Relaxed structures from a DFT study of interstitial H near the interface of monoclinic HfO2(001) on amorphous SiO2

They can include metastable forms and reference structures, such as a clean host or a free molecule. Learned potentials proposed many of the starting structures, and made any amorphous part.

A periodic cell (HHf50O178Si39, charge -1), relaxed in r2SCAN:
268
Lattice="11.4649 0 0 0.1224 11.5557 0 0 0 26.6217" pbc="T T T"
O 0.524 4.078 0.045
O 10.48 1.832 0.095
O 2.861 8.644 0.08
O 7.923 8.833 0.105
O 3.439 11.319 0.079
O 1.156 6.729 0.195
O 6.144 4.165 0.296
O 2.765 2.294 0.506
O 9.633 5.293 0.521
O 0.57 9.309 0.508
O 7.437 0.247 0.617
Hf 5.661 11.401 0.694
O 5.437 7.016 0.75
Hf 3.526 6.782 0.955
Hf 9.978 9.015 0.978
Hf 0.766 2.23 1.22
Hf 7.749 4.488 1.241
Hf 9.108 0.784 1.401
Hf 4.719 3.194 1.388
Hf 2.393 10.097 1.547
Hf 0.121 5.581 1.583
O 3.599 4.896 1.738
Hf 6.808 7.983 1.677
O 1.177 0.311 1.764
O 8.299 2.683 1.798
O 5.846 9.726 1.882
O 10.617 7.352 1.992
O 5.462 1.442 2.355
O 10.119 10.686 2.391
O 0.902 3.771 2.537
O 7.736 6.163 2.454
O 3.279 8.355 2.556
O 10.801 1.745 2.732
O 8.601 8.668 2.717
O 6.286 4.016 2.818
O 1.671 6.274 2.808
O 3.851 10.969 2.761
O 3.541 2.858 3.227
O 10.318 5.117 3.225
O 8.133 0.559 3.281
O 1.24 9.74 3.269
O 5.879 7.581 3.492
Hf 0.201 0.005 3.657
Hf 7.136 2.295 3.693
Hf 2.609 4.62 3.699
Hf 9.484 6.973 3.714
Hf 4.826 9.353 3.748
Hf 3.964 1.054 4.028
Hf 1.762 7.934 4.133
Hf 8.655 10.3 4.103
Hf 10.85 3.353 4.157
Hf 6.309 5.687 4.177
O 1.927 0.794 4.391
O 6.641 10.038 4.446
O 8.845 3.041 4.496
O 4.311 5.393 4.462
O 11.217 7.561 4.554
O 5.858 1.317 5.028
O 10.54 10.554 5.04
O 1.304 3.639 5.091
O 8.214 5.931 5.107
O 3.639 8.254 5.149
O 11.141 1.471 5.33
O 4.36 10.732 5.336
O 6.596 3.783 5.386
O 2.055 6.081 5.405
O 8.94 8.39 5.366
O 3.587 2.039 5.9
O 1.353 8.963 5.92
O 8.269 11.292 5.927
O 10.489 4.38 5.953
O 5.946 6.585 6.045
Hf 1.581 1.732 6.289
Hf 10.838 8.622 6.35
Hf 6.263 10.96 6.303
Hf 8.472 4.05 6.359
Hf 3.915 6.357 6.379
Hf 9.892 0.418 6.721
Hf 5.309 2.747 6.722
Hf 3.097 9.658 6.749
Hf 0.767 5.061 6.791
Hf 7.691 7.343 6.792
O 2.111 11.438 7.019
O 8.956 2.234 7.124
O 4.358 4.533 7.125
O 6.693 9.115 7.074
O 11.309 6.856 7.223
O 10.874 10.275 7.641
O 6.207 1.046 7.655
O 1.646 3.345 7.697
O 8.568 5.648 7.756
O 3.991 7.952 7.753
O 0.088 1.287 7.941
O 4.771 10.526 7.92
O 7.007 3.621 8.007
O 2.436 5.91 8.036
O 9.342 8.195 8.026
O 8.821 0.084 8.523
O 4.279 2.441 8.532
O 2.007 9.307 8.514
O 11.147 4.702 8.608
O 6.655 7.027 8.67
Hf 7.892 1.873 8.931
Hf 5.648 8.807 8.933
Hf 1.076 11.118 8.891
Hf 3.322 4.211 8.98
Hf 10.223 6.515 9.07
Hf 4.714 0.617 9.312
Hf 0.16 2.887 9.369
Hf 7.088 5.203 9.449
Hf 9.363 9.835 9.376
Hf 2.483 7.555 9.469
O 2.697 0.302 9.622
O 7.377 9.521 9.692
O 9.634 2.429 9.856
O 5.086 4.889 9.854
O 0.519 7.085 9.917
O 11.246 10.13 10.206
O 6.609 0.858 10.259
O 2.019 3.182 10.285
O 8.964 5.381 10.377
O 4.426 7.744 10.377
O 0.443 0.993 10.547
O 5.119 10.239 10.49
O 7.344 3.297 10.579
O 2.832 5.601 10.643
O 9.689 7.916 10.717
O 4.336 1.629 11.078
O 2.087 8.801 11.11
O 11.242 3.861 11.236
O 8.93 10.951 11.153
Hf 2.322 1.207 11.522
O 6.711 6.111 11.506
Hf 9.199 3.607 11.564
Hf 7.003 10.425 11.599
Hf 4.708 5.882 11.657
Hf 0.112 8.266 11.713
Hf 10.589 0.004 11.86
Hf 6.166 2.154 11.923
Hf 3.875 9.424 11.906
Hf 1.54 4.579 12.023
O 3.016 11.109 12.256
Hf 8.417 7.021 12.365
O 7.554 8.739 12.364
O 5.027 3.885 12.528
O 1.443 6.85 12.573
O 10.992 9.847 12.715
O 9.612 1.629 12.801
O 2.535 2.892 12.822
O 6.712 0.482 12.914
O 9.352 4.983 13.03
O 4.004 7.615 12.964
O 0.724 0.663 13.127
O 5.386 10.209 13.117
O 7.692 3.028 13.154
O 10.49 7.102 13.182
O 3.242 5.335 13.292
O 4.792 1.665 13.616
Si 3.978 3.119 13.558
O 0.448 4.758 13.645
Si 2.699 6.84 13.585
Si 10.584 5.604 13.914
Si 5.313 0.042 14.056
Si 8.828 2.316 14.118
O 1.642 9.812 14.21
O 8.085 6.913 14.361
Si 0.899 11.292 14.441
H 9.861 3.174 14.683
O 4.055 11.209 14.904
O 3.787 3.506 15.08
O 2.317 7.393 15.06
O 10.861 11.055 15.063
O 6.229 0.127 15.41
O 8.206 1.686 15.478
O 10.42 5.45 15.524
Si 1.719 8.836 15.518
O 9.078 9.079 15.512
O 1.617 0.403 15.67
Si 8.26 7.681 15.748
Si 10.422 9.806 16.009
O 0.198 8.743 16.053
Si 3.093 11.176 16.154
Si 6.842 1.312 16.282
O 5.894 2.644 16.433
O 6.803 7.934 16.381
Si 4.539 3.535 16.493
O 2.681 9.631 16.556
O 4.782 5.11 16.777
O 9.013 6.903 16.995
Si 10.254 5.879 17.069
O 3.542 0.354 17.476
O 10.189 10.374 17.493
O 3.461 2.996 17.567
O 0.144 6.6 17.582
O 4.591 7.663 17.615
O 7.109 0.77 17.792
Si 6.084 8.303 17.759
Si 4.202 6.113 17.908
O 6.253 9.888 17.919
O 2.616 5.986 18.096
O 10.026 4.693 18.2
Si 3.089 1.639 18.347
O 1.512 1.553 18.678
Si 1.212 6.385 18.764
Si 6.985 11.048 18.77
O 6.667 7.652 19.147
Si 10.033 10.576 19.071
O 4.954 5.643 19.263
O 8.439 10.641 19.396
O 10.694 0.363 19.501
O 1.378 7.733 19.626
O 3.97 1.671 19.689
Si 10.725 4.382 19.662
O 0.654 5.208 19.725
Si 0.384 1.435 19.837
O 11.069 2.836 19.926
O 10.752 9.359 19.878
Si 6.14 6.412 20.035
O 5.932 11.309 19.971
O 7.377 5.426 20.312
Si 0.732 8.924 20.48
O 1.804 10.151 20.464
Si 4.802 0.76 20.718
O 9.794 4.826 20.918
O 1.163 1.02 21.222
O 5.817 1.716 21.522
Si 8.328 4.996 21.544
O 5.478 6.823 21.472
O 3.653 0.002 21.614
Si 2.172 11.255 21.609
O 5.215 4.197 21.982
O 0.538 8.481 22.035
O 7.744 3.584 22.151
Si 6.237 3.001 22.376
Si 5.03 5.705 22.556
O 8.294 6.18 22.68
O 1.676 10.614 23.038
O 3.538 5.838 23.099
Si 0.717 9.324 23.403
O 5.996 5.83 23.849
O 6.055 2.484 23.909
O 10.737 9.789 23.939
Si 7.391 6.601 23.981
O 7.111 8.165 24.245
O 10.12 0.688 24.32
O 1.698 4.677 24.349
O 11.228 2.977 24.408
O 8.252 10.419 24.498
O 3.521 1.436 24.583
Si 3.207 5.182 24.555
O 1.309 8.396 24.586
O 10.7 5.494 24.749
Si 9.786 10.757 24.797
Si 4.798 2.436 24.904
O 4.13 3.896 24.927
Si 0.323 4.352 25.058
Si 11.082 1.601 25.199
O 8.137 6.018 25.301
Si 7.253 9.41 25.295
O 1.116 1.056 25.655
O 3.432 6.23 25.703
O 5.919 10.19 25.718
Si 9.678 6.21 25.773
Si 2.748 1.09 25.972
O 10.127 7.722 25.995
Si 1.361 8.214 26.188
O 5.205 1.832 26.371
O 9.959 10.759 26.413

A periodic cell (HHf50O178Si39, charge -1), relaxed in r2SCAN:
268
Lattice="11.4649 0 0 0.1224 11.5557 0 0 0 26.6217" pbc="T T T"
O 0.536 4.105 0.048
O 10.497 1.856 0.095
O 2.884 8.671 0.103
O 7.939 8.855 0.103
O 3.457 11.346 0.083
O 1.179 6.755 0.21
O 6.16 4.192 0.289
O 2.782 2.323 0.506
O 9.648 5.32 0.521
O 0.589 9.338 0.527
O 7.455 0.267 0.624
Hf 5.68 11.426 0.696
O 5.455 7.036 0.761
Hf 3.544 6.806 0.97
Hf 9.994 9.042 0.982
Hf 0.783 2.26 1.22
Hf 7.763 4.517 1.237
Hf 9.127 0.812 1.404
Hf 4.739 3.219 1.387
Hf 0.14 5.608 1.587
Hf 2.417 10.13 1.56
O 3.619 4.919 1.742
Hf 6.826 8.011 1.68
O 1.201 0.344 1.768
O 8.311 2.709 1.787
O 5.862 9.752 1.884
O 10.635 7.38 1.992
O 5.484 1.47 2.355
O 10.14 10.715 2.396
O 0.925 3.798 2.538
O 7.757 6.192 2.454
O 3.303 8.384 2.572
O 10.82 1.775 2.729
O 8.62 8.698 2.716
O 6.302 4.048 2.811
O 1.697 6.304 2.808
O 3.876 10.999 2.769
O 3.563 2.885 3.23
O 10.348 5.154 3.23
O 8.159 0.593 3.289
O 1.265 9.774 3.276
O 5.903 7.613 3.498
Hf 0.224 0.038 3.657
Hf 7.156 2.329 3.688
Hf 2.634 4.651 3.701
Hf 9.508 7.006 3.714
Hf 4.849 9.384 3.757
Hf 3.989 1.085 4.035
Hf 1.791 7.965 4.14
Hf 8.677 10.329 4.104
Hf 10.875 3.384 4.154
Hf 6.332 5.717 4.174
O 1.952 0.82 4.4
O 6.664 10.069 4.446
O 8.865 3.097 4.466
O 4.336 5.424 4.465
O 11.242 7.603 4.548
O 5.885 1.347 5.03
O 10.566 10.587 5.043
O 1.331 3.674 5.092
O 8.238 5.964 5.103
O 3.668 8.287 5.163
O 11.165 1.505 5.323
O 4.386 10.765 5.345
O 6.612 3.815 5.373
O 2.086 6.122 5.399
O 8.964 8.421 5.363
O 3.612 2.075 5.903
O 10.513 4.404 5.949
O 1.38 9.008 5.921
O 8.296 11.297 5.936
O 5.975 6.617 6.047
Hf 1.606 1.764 6.291
Hf 8.492 4.089 6.34
Hf 10.863 8.664 6.345
Hf 6.291 10.99 6.306
Hf 3.944 6.393 6.383
Hf 9.92 0.451 6.712
Hf 5.336 2.78 6.721
Hf 0.791 5.102 6.78
Hf 7.721 7.375 6.792
Hf 3.118 9.696 6.762
O 8.925 2.238 7.046
O 2.153 11.485 7.043
O 4.39 4.565 7.131
O 6.72 9.147 7.084
O 11.339 6.901 7.201
O 10.906 10.31 7.649
O 6.226 1.076 7.652
O 1.68 3.381 7.701
O 8.593 5.681 7.746
O 4.021 7.989 7.766
O 0.113 1.329 7.93
O 4.802 10.555 7.935
O 7.027 3.663 7.984
O 2.47 5.948 8.026
O 9.37 8.231 8.024
O 8.871 0.138 8.525
O 4.307 2.465 8.547
O 2.033 9.347 8.52
O 11.2 4.769 8.571
O 6.676 7.06 8.671
Hf 7.928 1.918 8.886
Hf 5.689 8.84 8.942
Hf 1.085 11.159 8.912
Hf 3.349 4.245 8.98
Hf 10.266 6.562 9.064
Hf 4.73 0.635 9.31
Hf 0.211 2.95 9.351
Hf 7.123 5.238 9.436
Hf 9.42 9.874 9.381
Hf 2.51 7.591 9.459
O 2.733 0.289 9.667
O 9.647 2.646 9.665
O 7.414 9.562 9.705
O 5.111 4.901 9.878
O 0.556 7.145 9.902
O 11.289 10.146 10.223
O 6.639 0.883 10.251
O 2.081 3.201 10.298
O 8.97 5.503 10.368
O 4.472 7.754 10.394
O 0.472 1.037 10.54
O 5.162 10.26 10.511
O 7.351 3.353 10.553
O 2.852 5.649 10.628
O 9.726 7.981 10.725
O 4.377 1.621 11.11
O 11.314 4.074 11.137
O 2.144 8.838 11.113
O 8.966 11.002 11.116
Hf 2.321 1.215 11.539
Hf 9.295 3.652 11.521
O 6.728 6.122 11.517
Hf 4.734 5.955 11.635
Hf 7.072 10.456 11.605
Hf 0.146 8.3 11.731
Hf 6.208 2.206 11.826
Hf 3.891 9.471 11.907
Hf 10.589 0.047 11.953
H 10.2 2.063 11.988
Hf 1.589 4.625 12.022
Hf 8.457 7.026 12.331
O 7.557 8.757 12.338
O 3.056 11.145 12.341
O 5.108 3.794 12.622
O 1.491 6.902 12.617
O 2.568 2.903 12.816
O 11.086 9.844 12.769
O 8.011 2.762 12.926
O 6.995 0.618 12.974
O 9.335 4.966 13.048
O 4.059 7.707 12.993
O 5.459 10.39 13.107
O 0.76 0.658 13.175
O 10.501 7.073 13.158
O 3.336 5.401 13.254
O 9.497 0.534 13.581
Si 4.003 3.021 13.578
O 0.468 4.758 13.63
Si 2.77 6.889 13.6
O 4.692 1.501 13.702
Si 8.228 1.403 13.815
Si 10.585 5.577 13.906
O 8.06 6.931 14.319
O 1.694 9.787 14.275
Si 5.19 11.506 14.261
Si 0.941 11.27 14.486
O 3.777 3.494 15.067
O 2.415 7.386 15.104
O 4.036 10.8 15.132
O 11.045 10.96 15.325
O 7.992 1.807 15.383
O 6.124 0.176 15.465
O 10.398 5.372 15.51
Si 1.662 8.761 15.544
O 9.042 9.084 15.493
O 1.737 0.461 15.627
Si 8.231 7.677 15.715
O 0.115 8.493 15.909
Si 10.441 9.659 16.048
Si 6.747 1.377 16.334
Si 2.989 11.072 16.308
O 6.777 7.937 16.364
Si 4.433 3.562 16.521
O 5.783 2.667 16.56
O 2.394 9.605 16.741
O 4.674 5.134 16.782
O 8.981 6.87 16.945
Si 10.209 5.829 17.044
O 3.322 2.994 17.541
O 3.494 0.315 17.562
O 0.088 6.546 17.592
O 4.56 7.7 17.606
O 10.216 10.039 17.595
Si 6.063 8.323 17.74
O 7.107 0.791 17.801
Si 4.152 6.16 17.919
O 6.221 9.912 17.893
O 2.575 6.034 18.136
O 9.964 4.651 18.183
Si 3.019 1.647 18.364
O 1.447 1.534 18.682
Si 1.143 6.35 18.782
Si 6.951 11.06 18.764
O 6.647 7.683 19.132
Si 9.99 10.479 19.111
O 4.935 5.682 19.254
O 10.648 0.304 19.412
O 8.392 10.622 19.386
Si 10.67 4.334 19.639
O 3.928 1.735 19.687
O 0.625 5.119 19.696
O 1.246 7.686 19.666
Si 0.3 1.388 19.815
O 10.963 2.777 19.912
O 5.883 11.345 19.946
Si 6.125 6.444 20.027
O 10.661 9.353 20.073
O 7.36 5.456 20.299
O 1.76 10.099 20.48
Si 0.672 8.884 20.553
Si 4.753 0.794 20.701
O 9.771 4.824 20.899
O 1.071 0.971 21.204
O 5.767 1.737 21.521
Si 8.309 5.01 21.528
O 5.471 6.853 21.467
O 3.596 0.02 21.57
Si 2.122 11.236 21.595
O 5.201 4.229 21.982
O 7.721 3.594 22.123
O 0.558 8.431 22.107
Si 6.215 3.022 22.365
Si 5.03 5.738 22.558
O 8.293 6.19 22.668
O 1.666 10.617 23.044
O 3.543 5.878 23.112
Si 0.724 9.326 23.439
O 6.005 5.861 23.845
O 6.059 2.506 23.901
Si 7.404 6.624 23.975
O 10.743 9.796 23.962
O 7.131 8.19 24.24
O 10.142 0.706 24.319
O 11.245 3 24.41
O 1.713 4.703 24.357
O 8.264 10.449 24.503
O 3.534 1.461 24.585
Si 3.22 5.212 24.566
O 1.337 8.419 24.621
O 10.716 5.521 24.75
Si 9.798 10.781 24.805
Si 4.81 2.462 24.905
O 4.144 3.923 24.928
Si 0.337 4.377 25.061
Si 11.099 1.624 25.199
O 8.155 6.044 25.293
Si 7.268 9.433 25.295
O 1.133 1.079 25.658
O 3.45 6.255 25.718
O 5.933 10.212 25.719
Si 9.694 6.237 25.774
Si 2.765 1.115 25.975
O 10.145 7.747 26.001
Si 1.383 8.242 26.217
O 5.223 1.857 26.37
O 9.973 10.787 26.42

A periodic cell (HHf50O178Si39, charge -1), relaxed in r2SCAN:
268
Lattice="11.4649 0 0 0.1224 11.5557 0 0 0 26.6217" pbc="T T T"
O 0.529 4.044 0.035
O 10.498 1.796 0.083
O 2.884 8.608 0.078
O 7.945 8.813 0.109
O 3.455 11.284 0.07
O 1.175 6.695 0.186
O 6.157 4.135 0.277
O 2.78 2.26 0.492
O 9.653 5.263 0.521
O 0.592 9.276 0.495
O 7.454 0.222 0.605
O 5.466 6.991 0.739
Hf 5.677 11.376 0.698
Hf 3.558 6.751 0.946
Hf 10.003 8.983 0.972
Hf 0.784 2.198 1.206
Hf 7.763 4.461 1.222
Hf 9.127 0.751 1.387
Hf 4.738 3.165 1.372
Hf 2.414 10.065 1.54
Hf 0.145 5.549 1.575
O 3.621 4.867 1.727
Hf 6.836 7.953 1.676
O 1.197 0.277 1.75
O 8.318 2.655 1.782
O 5.88 9.699 1.887
O 10.648 7.324 1.99
O 5.486 1.414 2.342
O 7.759 6.132 2.443
O 10.141 10.655 2.381
O 0.93 3.738 2.522
O 3.307 8.322 2.558
O 10.824 1.714 2.72
O 8.631 8.632 2.72
O 3.88 10.937 2.744
O 6.306 3.99 2.798
O 1.694 6.242 2.806
O 3.57 2.83 3.216
O 10.346 5.085 3.215
O 8.151 0.524 3.265
O 1.262 9.704 3.258
O 5.9 7.55 3.483
Hf 0.35 11.53 3.644
Hf 7.163 2.269 3.672
Hf 2.642 4.592 3.692
Hf 9.516 6.939 3.712
Hf 4.851 9.322 3.741
Hf 3.989 1.023 4.014
Hf 10.887 3.323 4.142
Hf 1.791 7.9 4.13
Hf 8.689 10.272 4.093
Hf 6.338 5.658 4.165
O 1.953 0.763 4.372
O 8.878 3.006 4.478
O 4.341 5.374 4.452
O 6.676 9.982 4.451
O 11.249 7.513 4.563
O 5.887 1.287 5.009
O 10.569 10.526 5.027
O 1.336 3.609 5.071
O 8.242 5.903 5.089
O 3.673 8.219 5.161
O 11.171 1.441 5.318
O 4.391 10.696 5.324
O 6.625 3.755 5.353
O 2.092 6.056 5.409
O 8.981 8.361 5.379
O 3.614 1.999 5.879
O 10.525 4.362 5.933
O 1.383 8.938 5.904
O 8.298 11.275 5.905
O 5.983 6.571 6.041
Hf 1.611 1.698 6.277
Hf 8.507 4.02 6.326
Hf 6.298 10.922 6.284
Hf 3.953 6.334 6.384
Hf 10.878 8.583 6.358
Hf 9.923 0.387 6.704
Hf 5.337 2.716 6.691
Hf 0.804 5.03 6.779
Hf 7.724 7.327 6.794
Hf 3.126 9.61 6.756
O 2.142 11.393 7
O 9 2.203 7.107
O 4.376 4.495 7.082
O 6.764 9.115 7.121
O 11.376 6.844 7.258
O 6.234 1.007 7.632
O 10.901 10.246 7.624
O 1.669 3.316 7.664
O 8.601 5.629 7.72
O 4.044 7.911 7.797
O 0.122 1.249 7.928
O 7.053 3.582 7.947
O 4.804 10.476 7.898
O 2.476 5.882 8.052
O 9.388 8.16 8.067
O 8.832 0.043 8.508
O 4.3 2.4 8.491
O 2.012 9.232 8.498
O 11.179 4.68 8.581
O 6.699 7.021 8.67
Hf 7.927 1.85 8.906
Hf 1.091 11.064 8.865
Hf 3.384 4.191 8.969
Hf 5.698 8.792 8.969
Hf 10.287 6.486 9.099
Hf 4.753 0.563 9.245
Hf 0.164 2.876 9.344
Hf 7.18 5.172 9.375
Hf 9.391 9.819 9.39
Hf 2.527 7.503 9.515
O 2.741 0.185 9.59
O 5.176 4.849 9.748
O 9.649 2.414 9.827
O 7.422 9.48 9.78
O 0.58 6.964 10.032
O 6.604 0.856 10.25
O 2.038 3.187 10.228
O 11.261 10.131 10.19
O 9.05 5.295 10.289
O 0.462 0.973 10.523
O 7.35 3.288 10.513
O 4.448 7.756 10.485
O 5.183 10.268 10.468
O 2.931 5.559 10.678
O 9.75 7.859 10.801
O 4.313 1.612 10.986
O 2.069 8.81 11.082
O 11.275 3.807 11.235
O 8.97 10.957 11.16
Hf 2.328 1.27 11.386
O 6.867 6.128 11.428
Hf 9.229 3.598 11.567
Hf 4.87 5.912 11.574
Hf 7.042 10.492 11.633
Hf 6.074 2.238 11.806
Hf 0.19 8.16 11.821
Hf 3.739 9.669 11.865
Hf 10.775 11.51 11.863
Hf 1.571 4.583 12.045
O 2.768 11.228 12.348
O 4.9 3.916 12.38
Hf 8.439 7.079 12.419
O 7.51 8.797 12.453
O 9.585 1.712 12.749
O 1.733 6.811 12.71
O 10.986 9.766 12.686
O 2.403 2.733 12.79
O 7.193 0.722 12.868
O 7.564 3.141 13.039
O 9.367 4.987 13.004
O 5.36 10.745 12.992
O 0.45 0.67 13.311
O 10.575 7.06 13.289
H 2.99 4.693 13.376
O 4.253 6.357 13.403
O 4.754 1.779 13.531
Si 3.782 3.321 13.487
O 3.601 8.703 13.504
Si 8.21 1.77 13.63
O 0.458 4.726 13.637
Si 2.946 7.257 13.739
Si 10.587 5.528 13.948
Si 4.922 0.25 14.183
O 8.071 6.853 14.377
O 1.408 9.895 14.428
Si 0.646 11.34 14.632
O 3.742 11.375 14.993
O 3.786 3.468 15.08
O 2.243 7.439 15.229
O 10.607 11.011 15.194
O 8.143 1.733 15.256
O 6.028 0.336 15.361
O 10.33 5.222 15.524
O 8.989 8.977 15.577
Si 1.608 8.87 15.673
Si 8.219 7.562 15.799
O 1.328 0.46 15.895
Si 10.282 9.736 16.141
Si 6.82 1.449 16.208
O 0.1 8.739 16.265
Si 2.84 11.272 16.311
O 5.955 2.817 16.443
Si 4.548 3.649 16.468
O 6.768 7.79 16.451
O 4.714 5.24 16.705
O 2.557 9.713 16.708
O 9.008 6.765 17.003
Si 10.229 5.714 17.059
O 0.162 6.403 17.48
O 3.411 0.469 17.56
O 3.519 3.111 17.593
O 9.956 10.273 17.613
O 7.156 0.826 17.669
O 4.577 7.767 17.697
Si 6.105 8.329 17.802
Si 4.197 6.197 17.907
O 6.409 9.905 17.851
O 9.997 4.591 18.249
O 2.63 6.058 18.187
Si 3.055 1.807 18.402
O 1.476 1.803 18.725
Si 1.159 6.355 18.738
Si 6.991 11.149 18.705
O 5.015 5.657 19.2
O 6.667 7.718 19.216
Si 9.955 10.65 19.159
O 10.736 0.407 19.395
O 1.14 7.752 19.534
O 8.379 10.867 19.518
Si 10.705 4.367 19.721
O 0.644 5.178 19.726
O 3.909 1.817 19.763
O 5.814 11.412 19.78
Si 0.369 1.486 19.864
Si 6.147 6.429 20.041
O 10.64 9.472 20.046
O 10.996 2.834 20.096
O 7.383 5.447 20.327
O 1.772 10.104 20.442
Si 0.641 8.928 20.49
Si 4.762 0.808 20.677
O 9.797 4.893 20.958
O 1.152 0.976 21.21
O 5.834 1.673 21.517
O 5.447 6.795 21.471
O 3.765 11.534 21.546
Si 8.321 5.007 21.564
Si 2.164 11.211 21.576
O 5.217 4.162 21.969
O 0.545 8.43 22.037
O 7.747 3.575 22.138
Si 6.247 2.973 22.362
Si 5.023 5.667 22.551
O 8.28 6.172 22.714
O 1.695 10.57 23.015
O 3.531 5.794 23.092
Si 0.738 9.284 23.397
O 6.067 2.46 23.898
O 5.983 5.792 23.851
O 10.763 9.754 23.943
Si 7.37 6.57 24.012
O 10.133 0.651 24.309
O 1.696 4.657 24.35
O 7.089 8.132 24.273
O 11.24 2.94 24.396
O 8.271 10.373 24.491
O 3.54 1.394 24.57
Si 3.21 5.146 24.552
O 1.339 8.36 24.579
O 10.688 5.453 24.741
Si 9.803 10.719 24.791
Si 4.811 2.401 24.892
O 4.128 3.855 24.921
Si 0.321 4.319 25.05
Si 11.097 1.564 25.186
O 8.126 5.988 25.33
Si 7.264 9.385 25.303
O 1.133 1.02 25.64
O 3.453 6.194 25.698
O 5.933 10.17 25.721
Si 9.681 6.177 25.773
Si 2.764 1.054 25.959
O 10.136 7.687 25.99
Si 1.385 8.179 26.18
O 5.22 1.8 26.36
O 9.976 10.727 26.407
